Relaxed structures from a DFT study of interstitial B at the coincidence interface of C54 TiSi2(001) with Ta-terminated WC-type TaN(0001)

They can include metastable forms and reference structures, such as a clean host or a free molecule. Learned potentials proposed many of the starting structures, and made any amorphous part.

A slab (BN57Si84Ta76Ti42), relaxed in r2SCAN with the first 59 atoms held:
260
Lattice="11.873 4.1324 0 2.3153 12.3972 0 0 0 34.83" pbc="T T F"
N 11.844 4.145 13.745
N 8.96 4.377 13.738
N 6.085 4.59 13.733
N 10.556 6.762 13.746
N 7.686 6.989 13.722
N 4.837 7.207 13.717
N 1.982 7.398 13.747
N 12.201 9.172 13.735
N 6.466 9.595 13.705
N 3.54 9.807 13.711
N 9.671 14.342 13.713
N 4.454 2.196 13.775
N 1.575 2.393 13.783
N 3.201 4.788 13.755
N 9.325 9.377 13.777
N 10.945 11.767 13.788
N 8.063 11.978 13.762
N 5.159 12.203 13.761
N 12.563 14.166 13.763
Ta 7.452 3.585 15.12
Ta 4.952 8.907 15.101
Ta 4.6 3.892 15.247
Ta 1.677 4.059 15.21
Ta 11.893 5.793 15.221
Ta 8.993 6.063 15.205
Ta 6.201 6.26 15.228
Ta 3.402 6.442 15.21
Ta 10.73 8.451 15.205
Ta 7.803 8.623 15.22
Ta 2.095 9.028 15.248
Ta 12.369 10.837 15.216
Ta 6.556 11.261 15.179
Ta 3.634 11.432 15.209
Ta 11.091 13.462 15.218
Ta 8.157 13.649 15.183
Ta 2.965 1.464 15.34
Ta 9.436 11.041 15.331
Ta 12.641 15.888 15.252
Si 10.111 5.504 17.448
Si 2.297 7.098 17.423
Si 11.968 9.564 17.449
Si 7.32 9.838 17.435
Si 5.025 10.939 17.399
Si 9.688 13.972 17.405
Si 5.088 2.686 17.46
Si 5.08 5.472 17.479
Si 7.348 7.04 17.46
Si 12.4 7.008 17.458
Ti 7.539 4.386 17.619
Ti 4.884 8.118 17.614
Si 2.646 9.87 17.597
Si 12.076 15.005 17.581
Ti 2.792 4.176 17.679
Ti 9.619 8.371 17.657
Ti 11.904 12.332 17.666
Ti 2.766 12.532 17.655
Ti 7.364 12.45 17.655
Si 2.771 1.491 17.88
Si 9.625 11.016 17.877
Ta 2.973 1.469 6.51
Ta 7.47 3.642 6.503
Ta 4.588 3.86 6.507
Ta 1.707 4.078 6.51
Ta 11.966 5.819 6.509
Ta 9.086 6.036 6.504
Ta 6.204 6.253 6.501
Ta 3.323 6.47 6.504
Ta 10.701 8.429 6.508
Ta 7.821 8.647 6.503
Ta 4.939 8.864 6.5
Ta 2.058 9.081 6.504
Ta 12.316 10.82 6.508
Ta 9.436 11.039 6.509
Ta 6.555 11.258 6.506
Ta 3.674 11.475 6.505
Ta 11.05 13.43 6.507
Ta 8.169 13.648 6.508
Ta 12.666 15.823 6.506
N 4.471 2.192 7.983
N 1.591 2.411 7.985
N 11.849 4.152 7.981
N 8.969 4.368 7.977
N 6.086 4.585 7.976
N 3.206 4.802 7.981
N 10.585 6.762 7.981
N 7.704 6.979 7.975
N 4.822 7.195 7.974
N 1.941 7.413 7.979
N 12.2 9.153 7.983
N 9.32 9.373 7.981
N 6.439 9.59 7.975
N 3.556 9.807 7.976
N 10.934 11.763 7.983
N 8.055 11.981 7.982
N 5.172 12.2 7.981
N 12.549 14.155 7.979
N 9.668 14.371 7.98
Ta 2.971 1.469 9.411
Ta 7.468 3.642 9.397
Ta 4.586 3.859 9.404
Ta 1.707 4.077 9.408
Ta 11.964 5.819 9.407
Ta 9.084 6.036 9.399
Ta 6.204 6.253 9.395
Ta 3.322 6.469 9.399
Ta 10.7 8.429 9.405
Ta 7.821 8.647 9.398
Ta 4.939 8.864 9.392
Ta 2.058 9.08 9.4
Ta 12.316 10.82 9.406
Ta 9.436 11.039 9.409
Ta 6.554 11.258 9.401
Ta 3.672 11.475 9.401
Ta 11.05 13.429 9.404
Ta 8.168 13.647 9.404
Ta 12.665 15.823 9.402
N 4.823 7.195 10.845
N 6.442 9.592 10.847
N 3.555 9.808 10.849
N 4.466 2.191 10.867
N 1.59 2.409 10.869
N 11.846 4.152 10.86
N 8.968 4.368 10.852
N 6.084 4.584 10.852
N 3.205 4.799 10.859
N 10.582 6.762 10.859
N 7.703 6.98 10.851
N 1.944 7.412 10.858
N 12.2 9.154 10.862
N 9.322 9.376 10.861
N 10.935 11.761 10.864
N 8.057 11.98 10.861
N 5.171 12.204 10.863
N 12.551 14.155 10.859
N 9.668 14.368 10.854
Ta 2.965 1.468 12.334
Ta 7.467 3.639 12.291
Ta 4.583 3.856 12.313
Ta 1.704 4.075 12.317
Ta 11.957 5.819 12.316
Ta 9.082 6.037 12.303
Ta 6.201 6.252 12.294
Ta 3.327 6.464 12.304
Ta 10.699 8.433 12.312
Ta 7.825 8.654 12.299
Ta 4.942 8.866 12.281
Ta 2.059 9.081 12.308
Ta 12.321 10.821 12.314
Ta 9.443 11.039 12.332
Ta 6.557 11.261 12.303
Ta 3.67 11.477 12.304
Ta 11.054 13.424 12.311
Ta 8.168 13.643 12.307
Ta 12.662 15.821 12.311
Ti 3.794 6.251 19.622
Ti 8.612 6.256 19.617
Si 8.682 3.51 19.705
Si 6.183 4.846 19.691
Si 10.97 4.835 19.714
Si 1.409 4.875 19.685
Si 10.996 7.625 19.67
Si 6.23 7.659 19.697
Si 3.727 8.992 19.707
Ti 6.155 10.379 19.704
Si 13.295 11.808 19.717
Ti 8.561 14.52 19.719
Ti 1.456 2.142 19.797
Si 3.912 3.473 19.782
Si 8.492 9.032 19.774
Ti 10.949 10.359 19.794
Si 3.852 11.776 19.795
Si 8.535 11.797 19.834
Si 6.188 13.102 19.835
Si 10.865 13.126 19.805
Ti 13.298 14.518 19.772
Si 3.799 4.875 21.841
Si 8.546 4.876 21.825
Ti 6.198 6.249 21.846
Ti 10.971 6.249 21.842
Ti 1.432 6.254 21.842
Si 3.85 7.629 21.83
Si 8.598 7.631 21.834
Si 1.457 0.722 21.892
Ti 3.861 2.118 21.923
Si 1.507 3.545 21.88
Si 6.27 3.529 21.878
Si 6.129 8.973 21.867
Si 10.897 8.955 21.875
Ti 3.8 10.363 21.885
Ti 8.538 10.381 21.921
Si 6.209 11.745 21.921
Si 10.941 11.78 21.893
Si 8.506 13.149 21.93
Si 13.275 13.124 21.873
Ti 10.912 14.544 21.886
Si 13.315 15.909 21.876
Si 9.729 6.92 23.947
Si 0.301 1.443 23.99
Si 2.602 2.786 23.992
Si 7.345 2.781 24.033
Ti 5.002 4.181 24.005
Ti 9.765 4.185 23.982
Si 2.668 5.591 23.958
Si 7.416 5.55 23.991
Si 4.977 6.95 23.985
Ti 2.628 8.319 23.985
Ti 7.395 8.323 23.998
Ti 12.136 8.315 23.992
Si 5.051 9.718 24.015
Si 9.798 9.71 23.988
Si 12.101 11.049 23.977
Si 2.576 11.078 23.985
Ti 4.975 12.447 24.02
Ti 9.748 12.455 24.028
Si 12.139 13.834 23.97
Si 7.333 11.078 24.081
Si 7.389 13.825 24.083
Si 2.651 1.463 26.142
Ti 2.632 4.197 26.084
Si 5.01 5.612 26.118
Si 9.758 5.581 26.096
Si 2.598 6.938 26.122
Si 7.349 6.907 26.116
Si 12.078 6.931 26.118
Ti 9.765 8.299 26.082
Si 2.641 9.722 26.107
Si 12.198 9.705 26.117
Si 9.764 11.019 26.139
Ti 12.127 12.448 26.089
Ti 2.589 12.456 26.14
Si 12.084 15.179 26.101
Si 4.936 2.814 26.203
Ti 7.36 4.169 26.211
Ti 5.019 8.338 26.185
Si 7.472 9.693 26.198
Si 4.972 11.08 26.175
Si 9.784 13.804 26.215
Ti 7.375 12.451 26.304
Ti 1.323 2.114 28.244
Si 8.724 3.365 28.236
Si 10.816 4.908 28.197
Si 1.461 7.716 28.238
Si 3.677 9.093 28.246
Si 3.713 3.578 28.335
Si 1.516 4.767 28.282
Si 5.97 4.954 28.259
Ti 8.539 6.182 28.256
Ti 3.794 6.33 28.268
Si 6.386 7.617 28.261
Si 10.885 7.665 28.275
Si 8.708 8.907 28.337
Ti 11.091 10.341 28.27
Ti 6.251 10.464 28.287
Si 3.837 11.725 28.28
Si 11.035 13.078 28.327
Ti 8.481 14.45 28.289
Ti 13.318 14.561 28.251
Si 8.957 11.57 28.412
Si 5.794 13.321 28.429
B 7.386 12.456 28.822

A slab (BN57Si84Ta76Ti42), relaxed in r2SCAN with the first 59 atoms held:
260
Lattice="11.873 4.1324 0 2.3153 12.3972 0 0 0 34.83" pbc="T T F"
N 11.844 4.145 13.745
N 8.96 4.377 13.738
N 6.085 4.59 13.733
N 10.556 6.762 13.746
N 7.686 6.989 13.722
N 4.837 7.207 13.717
N 1.982 7.398 13.747
N 12.201 9.172 13.735
N 6.466 9.595 13.705
N 3.54 9.807 13.711
N 9.671 14.342 13.713
N 4.454 2.196 13.775
N 1.575 2.393 13.783
N 3.201 4.788 13.755
N 9.325 9.377 13.777
N 10.945 11.767 13.788
N 8.063 11.978 13.762
N 5.159 12.203 13.761
N 12.563 14.166 13.763
Ta 7.452 3.585 15.12
Ta 4.952 8.907 15.101
Ta 4.6 3.892 15.247
Ta 1.677 4.059 15.21
Ta 11.893 5.793 15.221
Ta 8.993 6.063 15.205
Ta 6.201 6.26 15.228
Ta 3.402 6.442 15.21
Ta 10.73 8.451 15.205
Ta 7.803 8.623 15.22
Ta 2.095 9.028 15.248
Ta 12.369 10.837 15.216
Ta 6.556 11.261 15.179
Ta 3.634 11.432 15.209
Ta 11.091 13.462 15.218
Ta 8.157 13.649 15.183
Ta 2.965 1.464 15.34
Ta 9.436 11.041 15.331
Ta 12.641 15.888 15.252
Si 10.111 5.504 17.448
Si 2.297 7.098 17.423
Si 11.968 9.564 17.449
Si 7.32 9.838 17.435
Si 5.025 10.939 17.399
Si 9.688 13.972 17.405
Si 5.088 2.686 17.46
Si 5.08 5.472 17.479
Si 7.348 7.04 17.46
Si 12.4 7.008 17.458
Ti 7.539 4.386 17.619
Ti 4.884 8.118 17.614
Si 2.646 9.87 17.597
Si 12.076 15.005 17.581
Ti 2.792 4.176 17.679
Ti 9.619 8.371 17.657
Ti 11.904 12.332 17.666
Ti 2.766 12.532 17.655
Ti 7.364 12.45 17.655
Si 2.771 1.491 17.88
Si 9.625 11.016 17.877
Ta 2.973 1.469 6.51
Ta 7.47 3.642 6.503
Ta 4.588 3.86 6.507
Ta 1.707 4.078 6.51
Ta 11.966 5.819 6.509
Ta 9.086 6.036 6.504
Ta 6.204 6.253 6.501
Ta 3.323 6.47 6.504
Ta 10.701 8.429 6.508
Ta 7.821 8.647 6.503
Ta 4.939 8.864 6.5
Ta 2.058 9.081 6.504
Ta 12.316 10.82 6.508
Ta 9.436 11.039 6.509
Ta 6.555 11.258 6.506
Ta 3.674 11.475 6.506
Ta 11.05 13.43 6.507
Ta 8.169 13.648 6.508
Ta 12.666 15.823 6.506
N 4.471 2.192 7.983
N 1.591 2.411 7.985
N 11.849 4.152 7.981
N 8.969 4.368 7.977
N 6.086 4.585 7.976
N 3.206 4.802 7.981
N 10.585 6.762 7.981
N 7.704 6.979 7.975
N 4.822 7.195 7.974
N 1.941 7.413 7.979
N 12.2 9.153 7.983
N 9.32 9.373 7.981
N 6.439 9.59 7.975
N 3.556 9.807 7.976
N 10.934 11.763 7.983
N 8.055 11.981 7.982
N 5.172 12.2 7.981
N 12.549 14.155 7.979
N 9.668 14.371 7.98
Ta 2.971 1.469 9.411
Ta 7.468 3.642 9.397
Ta 4.586 3.859 9.404
Ta 1.706 4.077 9.408
Ta 11.964 5.819 9.407
Ta 9.084 6.036 9.399
Ta 6.204 6.253 9.395
Ta 3.322 6.469 9.399
Ta 10.7 8.429 9.405
Ta 7.821 8.647 9.398
Ta 4.939 8.864 9.392
Ta 2.058 9.08 9.4
Ta 12.316 10.82 9.406
Ta 9.436 11.039 9.409
Ta 6.554 11.258 9.401
Ta 3.672 11.475 9.401
Ta 11.05 13.429 9.404
Ta 8.168 13.647 9.404
Ta 12.665 15.823 9.402
N 4.823 7.195 10.845
N 6.442 9.592 10.847
N 3.555 9.808 10.849
N 4.466 2.191 10.867
N 1.59 2.409 10.869
N 11.846 4.152 10.86
N 8.968 4.368 10.852
N 6.084 4.584 10.852
N 3.205 4.799 10.859
N 10.582 6.762 10.859
N 7.703 6.98 10.851
N 1.944 7.412 10.858
N 12.2 9.154 10.862
N 9.322 9.376 10.861
N 10.935 11.761 10.865
N 8.057 11.98 10.861
N 5.171 12.204 10.863
N 12.551 14.155 10.859
N 9.668 14.368 10.855
Ta 2.965 1.468 12.334
Ta 7.467 3.639 12.291
Ta 4.583 3.855 12.313
Ta 1.704 4.075 12.317
Ta 11.957 5.819 12.316
Ta 9.082 6.037 12.303
Ta 6.2 6.252 12.294
Ta 3.327 6.464 12.304
Ta 10.699 8.433 12.312
Ta 7.825 8.654 12.299
Ta 4.942 8.866 12.281
Ta 2.059 9.081 12.308
Ta 12.321 10.821 12.314
Ta 9.443 11.039 12.332
Ta 6.557 11.261 12.303
Ta 3.67 11.477 12.304
Ta 11.054 13.424 12.311
Ta 8.168 13.643 12.307
Ta 12.662 15.821 12.311
Ti 3.793 6.251 19.616
Ti 8.615 6.256 19.614
Si 8.683 3.507 19.708
Si 6.185 4.848 19.685
Si 10.967 4.83 19.716
Si 1.408 4.877 19.688
Si 10.998 7.624 19.67
Si 6.23 7.658 19.692
Si 3.724 8.992 19.709
Ti 6.155 10.379 19.703
Si 13.297 11.81 19.721
Ti 8.561 14.52 19.715
Ti 1.456 2.14 19.8
Si 3.912 3.471 19.78
Si 8.491 9.034 19.772
Ti 10.948 10.36 19.796
Si 3.853 11.774 19.797
Si 8.534 11.797 19.834
Si 6.188 13.1 19.835
Si 10.861 13.126 19.808
Ti 13.297 14.517 19.773
Si 3.793 4.878 21.833
Si 8.552 4.875 21.817
Ti 6.198 6.249 21.837
Ti 10.975 6.245 21.846
Si 3.845 7.627 21.821
Si 8.605 7.629 21.83
Si 1.455 0.721 21.9
Ti 3.86 2.122 21.919
Si 1.502 3.546 21.883
Si 6.272 3.531 21.863
Ti 1.425 6.26 21.853
Si 6.125 8.97 21.857
Si 10.898 8.955 21.88
Ti 3.796 10.36 21.893
Ti 8.539 10.378 21.919
Si 6.205 11.743 21.919
Si 10.943 11.778 21.902
Si 13.26 13.127 21.883
Si 8.508 13.152 21.924
Ti 10.919 14.543 21.896
Si 13.328 15.907 21.883
Si 9.736 6.918 23.949
Si 0.301 1.434 24.015
Si 2.594 2.793 23.987
Si 7.358 2.804 24.016
Ti 5.012 4.176 23.989
Ti 9.763 4.183 23.978
Si 2.659 5.58 23.953
Si 7.403 5.555 23.985
Si 4.993 6.944 23.984
Ti 2.634 8.317 23.979
Ti 7.384 8.324 23.986
Ti 12.135 8.317 24
Si 5.038 9.696 24.014
Si 9.804 9.707 23.986
Si 2.567 11.066 24.01
Si 12.097 11.069 24.018
Ti 4.978 12.447 24.023
Ti 9.734 12.452 24.026
Si 12.144 13.831 24.011
Si 7.333 11.059 24.068
Si 7.38 13.838 24.069
Si 4.929 5.58 26.046
Si 7.466 6.921 26.046
Si 2.62 1.468 26.126
Ti 2.634 4.194 26.097
Si 9.762 5.578 26.092
Si 2.635 6.923 26.092
Si 12.073 6.948 26.14
Ti 9.763 8.305 26.096
Si 2.665 9.684 26.116
Si 12.196 9.684 26.141
Si 4.998 11.043 26.143
Si 9.778 11.03 26.127
Si 9.714 13.856 26.145
Si 12.045 15.212 26.117
Si 4.942 2.825 26.208
Ti 7.357 4.188 26.185
Ti 5.04 8.313 26.183
Si 7.456 9.677 26.205
Ti 2.582 12.438 26.207
Ti 7.357 12.449 26.248
Ti 12.13 12.46 26.207
B 6.198 6.249 27.546
Si 10.767 4.974 28.232
Ti 8.521 6.246 28.247
Ti 3.873 6.254 28.25
Si 1.629 7.528 28.232
Ti 13.294 14.516 28.187
Ti 1.339 2.092 28.259
Si 8.725 3.487 28.29
Si 1.46 4.786 28.282
Si 10.936 7.715 28.282
Si 3.673 9.013 28.288
Ti 6.269 10.445 28.271
Ti 11.057 10.409 28.262
Si 8.774 11.559 28.274
Si 3.99 11.7 28.271
Si 10.726 13.199 28.273
Si 5.94 13.343 28.274
Ti 8.444 14.45 28.273
Si 3.679 3.586 28.381
Si 8.715 8.918 28.376
Si 6.6 4.532 28.762
Si 5.795 7.968 28.759

A slab (N57Si84Ta76Ti42), relaxed in r2SCAN with the first 59 atoms held:
259
Lattice="11.873 4.1324 0 2.3153 12.3972 0 0 0 34.83" pbc="T T F"
N 11.844 4.145 13.745
N 8.96 4.377 13.738
N 6.085 4.59 13.733
N 10.556 6.762 13.746
N 7.686 6.989 13.722
N 4.837 7.207 13.717
N 1.982 7.398 13.747
N 12.201 9.172 13.735
N 6.466 9.595 13.705
N 3.54 9.807 13.711
N 9.671 14.342 13.713
N 4.454 2.196 13.775
N 1.575 2.393 13.783
N 3.201 4.788 13.755
N 9.325 9.377 13.777
N 10.945 11.767 13.788
N 8.063 11.978 13.762
N 5.159 12.203 13.761
N 12.563 14.166 13.763
Ta 7.452 3.585 15.12
Ta 4.952 8.907 15.101
Ta 4.6 3.892 15.247
Ta 1.677 4.059 15.21
Ta 11.893 5.793 15.221
Ta 8.993 6.063 15.205
Ta 6.201 6.26 15.228
Ta 3.402 6.442 15.21
Ta 10.73 8.451 15.205
Ta 7.803 8.623 15.22
Ta 2.095 9.028 15.248
Ta 12.369 10.837 15.216
Ta 6.556 11.261 15.179
Ta 3.634 11.432 15.209
Ta 11.091 13.462 15.218
Ta 8.157 13.649 15.183
Ta 2.965 1.464 15.34
Ta 9.436 11.041 15.331
Ta 12.641 15.888 15.252
Si 10.111 5.504 17.448
Si 2.297 7.098 17.423
Si 11.968 9.564 17.449
Si 7.32 9.838 17.435
Si 5.025 10.939 17.399
Si 9.688 13.972 17.405
Si 5.088 2.686 17.46
Si 5.08 5.472 17.479
Si 7.348 7.04 17.46
Si 12.4 7.008 17.458
Ti 7.539 4.386 17.619
Ti 4.884 8.118 17.614
Si 2.646 9.87 17.597
Si 12.076 15.005 17.581
Ti 2.792 4.176 17.679
Ti 9.619 8.371 17.657
Ti 11.904 12.332 17.666
Ti 2.766 12.532 17.655
Ti 7.364 12.45 17.655
Si 2.771 1.491 17.88
Si 9.625 11.016 17.877
Ta 2.973 1.469 6.51
Ta 7.47 3.642 6.503
Ta 4.588 3.86 6.507
Ta 1.707 4.078 6.51
Ta 11.966 5.819 6.509
Ta 9.086 6.036 6.504
Ta 6.204 6.253 6.501
Ta 3.323 6.47 6.504
Ta 10.701 8.429 6.508
Ta 7.821 8.647 6.503
Ta 4.939 8.864 6.5
Ta 2.058 9.081 6.504
Ta 12.316 10.82 6.508
Ta 9.436 11.039 6.509
Ta 6.555 11.258 6.506
Ta 3.674 11.475 6.505
Ta 11.05 13.43 6.507
Ta 8.169 13.648 6.508
Ta 12.666 15.823 6.506
N 4.471 2.192 7.983
N 1.591 2.411 7.985
N 11.849 4.152 7.981
N 8.969 4.368 7.977
N 6.086 4.585 7.976
N 3.206 4.802 7.981
N 10.585 6.762 7.981
N 7.704 6.979 7.975
N 4.822 7.195 7.973
N 1.941 7.413 7.979
N 12.2 9.153 7.983
N 9.32 9.373 7.981
N 6.439 9.59 7.975
N 3.556 9.807 7.976
N 10.934 11.763 7.983
N 8.055 11.981 7.982
N 5.172 12.2 7.981
N 12.549 14.155 7.979
N 9.668 14.371 7.98
Ta 2.971 1.469 9.411
Ta 7.468 3.642 9.397
Ta 4.586 3.859 9.404
Ta 1.706 4.077 9.408
Ta 11.964 5.819 9.407
Ta 9.084 6.036 9.399
Ta 6.204 6.253 9.395
Ta 3.322 6.469 9.399
Ta 10.7 8.429 9.405
Ta 7.821 8.647 9.398
Ta 4.939 8.864 9.392
Ta 2.058 9.08 9.4
Ta 12.316 10.82 9.406
Ta 9.436 11.039 9.409
Ta 6.554 11.258 9.401
Ta 3.672 11.475 9.401
Ta 11.05 13.429 9.404
Ta 8.168 13.647 9.404
Ta 12.665 15.823 9.402
N 4.823 7.195 10.845
N 6.442 9.592 10.847
N 3.555 9.808 10.849
N 4.466 2.191 10.867
N 1.59 2.409 10.869
N 11.846 4.152 10.86
N 8.968 4.368 10.852
N 6.084 4.584 10.852
N 3.205 4.799 10.859
N 10.582 6.762 10.859
N 7.703 6.98 10.851
N 1.944 7.412 10.858
N 12.2 9.154 10.862
N 9.322 9.376 10.861
N 10.935 11.761 10.864
N 8.057 11.98 10.861
N 5.171 12.204 10.863
N 12.551 14.155 10.859
N 9.668 14.368 10.854
Ta 2.965 1.468 12.334
Ta 7.467 3.639 12.291
Ta 4.583 3.855 12.313
Ta 1.704 4.075 12.317
Ta 11.957 5.819 12.316
Ta 9.082 6.037 12.303
Ta 6.2 6.252 12.294
Ta 3.327 6.464 12.304
Ta 10.699 8.433 12.312
Ta 7.825 8.654 12.299
Ta 4.942 8.866 12.281
Ta 2.059 9.081 12.308
Ta 12.321 10.821 12.314
Ta 9.443 11.039 12.332
Ta 6.557 11.261 12.303
Ta 3.67 11.477 12.304
Ta 11.054 13.424 12.311
Ta 8.168 13.643 12.307
Ta 12.662 15.821 12.311
Ti 3.794 6.251 19.617
Ti 8.612 6.255 19.618
Si 8.683 3.509 19.708
Si 6.183 4.845 19.683
Si 10.968 4.835 19.72
Si 1.408 4.877 19.691
Si 10.996 7.623 19.675
Si 6.229 7.659 19.69
Si 3.728 8.993 19.704
Ti 6.156 10.38 19.699
Si 13.296 11.807 19.722
Ti 8.562 14.519 19.713
Ti 1.456 2.143 19.802
Si 3.913 3.473 19.777
Si 8.492 9.031 19.771
Ti 10.948 10.358 19.799
Si 3.854 11.779 19.794
Si 8.535 11.796 19.831
Si 6.19 13.103 19.833
Si 10.862 13.124 19.809
Ti 13.299 14.519 19.779
Si 3.793 4.878 21.828
Si 8.552 4.875 21.828
Ti 6.203 6.246 21.829
Si 3.843 7.628 21.819
Si 8.608 7.628 21.83
Si 6.131 8.973 21.847
Si 1.448 0.722 21.901
Ti 3.857 2.122 21.916
Si 1.498 3.546 21.891
Si 6.271 3.529 21.86
Ti 10.975 6.247 21.857
Ti 1.425 6.257 21.859
Si 10.901 8.954 21.888
Ti 3.79 10.365 21.881
Ti 8.542 10.38 21.915
Si 6.2 11.743 21.909
Si 10.948 11.778 21.902
Si 13.266 13.124 21.888
Si 8.513 13.152 21.917
Ti 10.922 14.541 21.893
Si 13.323 15.909 21.894
Si 4.979 6.93 23.946
Si 0.299 1.431 24.03
Si 2.596 2.788 23.989
Si 7.356 2.805 24.003
Ti 5.005 4.181 23.981
Ti 9.765 4.185 23.994
Si 2.663 5.569 23.961
Si 7.42 5.57 23.988
Si 9.726 6.923 23.961
Ti 2.64 8.317 23.987
Ti 7.384 8.318 23.981
Ti 12.134 8.315 24.018
Si 5.039 9.714 23.97
Si 9.799 9.707 23.989
Si 2.571 11.067 24.023
Si 12.099 11.067 24.023
Ti 4.979 12.45 24.018
Ti 9.739 12.455 24.022
Si 7.384 13.835 24.047
Si 12.149 13.83 24.008
Si 7.34 11.074 24.051
Si 2.631 1.46 26.134
Si 4.954 2.828 26.15
Ti 2.62 4.179 26.103
Si 5.024 5.604 26.095
Si 9.745 5.596 26.106
Si 2.621 6.901 26.103
Si 7.319 6.931 26.128
Ti 5.018 8.323 26.088
Ti 9.758 8.312 26.101
Si 2.686 9.68 26.141
Si 7.447 9.683 26.149
Si 5.012 11.04 26.125
Si 9.769 11.033 26.132
Si 9.743 13.85 26.14
Si 12.085 15.193 26.127
Ti 7.383 4.181 26.183
Si 12.069 6.938 26.162
Si 12.189 9.705 26.16
Ti 2.59 12.439 26.225
Ti 7.367 12.458 26.242
Ti 12.132 12.462 26.198
Si 6.021 4.888 28.215
Si 10.755 5.004 28.248
Si 1.627 7.61 28.224
Ti 8.477 14.522 28.231
Ti 13.349 14.515 28.218
Ti 1.369 2.099 28.268
Si 8.755 3.427 28.279
Si 3.772 3.543 28.309
Si 1.484 4.801 28.296
Ti 8.485 6.233 28.258
Ti 3.826 6.253 28.282
Si 6.164 7.7 28.274
Si 10.867 7.699 28.321
Si 8.633 8.929 28.313
Si 3.877 8.96 28.303
Ti 6.273 10.4 28.256
Ti 11.021 10.394 28.284
Si 3.991 11.627 28.266
Si 8.759 11.636 28.269
Si 10.755 13.221 28.288
Si 5.958 13.26 28.273
